Relaxed structures: I4/mmm WSi2(001) on I4/mmm Hf3Te2(001)

5 cells of WSi2(001) on 4 of Hf3Te2(001), with [2-10] along [010]; the film is strained by +2.7% and +2.7% in the plane and −0.9% along its normal. The learned potential PET-MAD placed the film on the substrate, for up to three pairs of terminations. DFT then relaxed up to 6 Å on each side of the interface, with the rest of the substrate held and the rest of the film rigid, and the same atoms of each slab alone.

The interface (24 Hf, 30 Si, 16 Te and 15 W atoms), relaxed in r2SCAN+rVV10:
85
Lattice="7.3601 0 0 0 7.3601 0 0 0 40.96" pbc="T T F"
Te 1.845 1.838 6.584
Te 5.525 1.838 6.584
Te 1.845 5.519 6.584
Te 5.525 5.519 6.584
Hf 0.002 3.678 7.905
Hf 3.682 3.678 7.905
Hf 0.002 7.358 7.905
Hf 3.682 7.358 7.905
Hf 1.842 1.838 9.589
Hf 5.522 1.838 9.589
Hf 1.842 5.518 9.589
Hf 5.522 5.518 9.589
Hf 0 0 11.289
Hf 3.68 0 11.289
Hf 0 3.68 11.289
Hf 3.68 3.68 11.289
Te 1.84 1.84 12.604
Te 5.52 1.84 12.604
Te 1.84 5.52 12.604
Te 5.52 5.52 12.604
Te 0 0 15.687
Te 3.68 0 15.687
Te 0 3.68 15.687
Te 3.68 3.68 15.687
Hf 1.84 1.84 17.002
Hf 5.52 1.84 17.002
Hf 1.84 5.52 17.002
Hf 5.52 5.52 17.002
Hf 0.008 0.006 18.698
Hf 3.674 0.006 18.698
Hf 0.006 3.673 18.698
Hf 3.672 3.675 18.698
Hf 1.84 1.84 20.392
Hf 5.52 1.84 20.387
Hf 1.84 5.52 20.389
Hf 5.52 5.521 20.474
Te 0.007 0.018 21.722
Te 3.662 0.007 21.721
Te 0.017 3.673 21.721
Te 3.674 3.663 21.721
Si 5.513 5.532 24.412
Si 4.035 1.1 24.491
Si 6.991 2.606 24.492
Si 2.585 4.055 24.491
Si 1.079 7.011 24.491
W 1.833 1.853 25.609
W 6.219 0.391 25.689
W 4.806 3.316 25.69
W 0.37 4.826 25.69
W 3.295 6.239 25.689
Si 5.512 5.533 26.93
Si 4.044 1.113 26.953
Si 6.981 2.593 26.953
Si 2.573 4.064 26.953
Si 1.093 7.002 26.953
Si 6.245 0.374 28.23
Si 1.832 1.853 28.23
Si 4.779 3.332 28.23
Si 0.353 4.8 28.23
Si 3.311 6.266 28.23
W 4.04 1.117 29.517
W 6.984 2.589 29.517
W 2.568 4.061 29.517
W 5.512 5.533 29.517
W 1.096 7.005 29.517
Si 6.248 0.379 30.783
Si 1.832 1.851 30.783
Si 4.776 3.323 30.783
Si 0.36 4.795 30.783
Si 3.304 6.267 30.783
Si 4.04 1.113 32.071
Si 6.984 2.586 32.071
Si 2.567 4.058 32.071
Si 5.512 5.529 32.071
Si 1.096 7.002 32.071
W 6.246 0.378 33.334
W 1.83 1.85 33.334
W 4.774 3.322 33.334
W 0.358 4.794 33.334
W 3.302 6.266 33.334
Si 4.039 1.113 34.539
Si 6.983 2.585 34.539
Si 2.567 4.057 34.539
Si 5.511 5.529 34.539
Si 1.095 7.001 34.539

The strained slab of I4/mmm WSi2(001) alone (30 Si and 15 W atoms), relaxed in r2SCAN+rVV10:
45
Lattice="7.3601 0 0 0 7.3601 0 0 0 24" pbc="T T F"
Si 4.04 1.119 6.973
Si 6.984 2.591 6.973
Si 2.568 4.063 6.973
Si 5.512 5.535 6.973
Si 1.096 7.007 6.973
W 6.248 0.383 8.16
W 1.832 1.855 8.16
W 4.776 3.327 8.16
W 0.36 4.799 8.16
W 3.304 6.271 8.16
Si 4.04 1.119 9.435
Si 6.984 2.591 9.435
Si 2.568 4.063 9.435
Si 5.512 5.535 9.435
Si 1.096 7.007 9.435
Si 6.248 0.383 10.717
Si 1.832 1.855 10.717
Si 4.776 3.327 10.717
Si 0.36 4.799 10.717
Si 3.304 6.271 10.717
W 4.04 1.119 12.002
W 6.984 2.591 12.002
W 2.568 4.063 12.002
W 5.512 5.535 12.002
W 1.096 7.007 12.002
Si 6.248 0.381 13.268
Si 1.832 1.853 13.268
Si 4.776 3.325 13.268
Si 0.359 4.797 13.268
Si 3.304 6.269 13.268
Si 4.039 1.116 14.556
Si 6.983 2.588 14.556
Si 2.567 4.06 14.556
Si 5.511 5.532 14.556
Si 1.095 7.004 14.556
W 6.245 0.38 15.819
W 1.829 1.852 15.819
W 4.774 3.324 15.819
W 0.357 4.796 15.819
W 3.301 6.268 15.819
Si 4.039 1.115 17.025
Si 6.983 2.587 17.025
Si 2.567 4.059 17.025
Si 5.511 5.531 17.025
Si 1.095 7.003 17.025
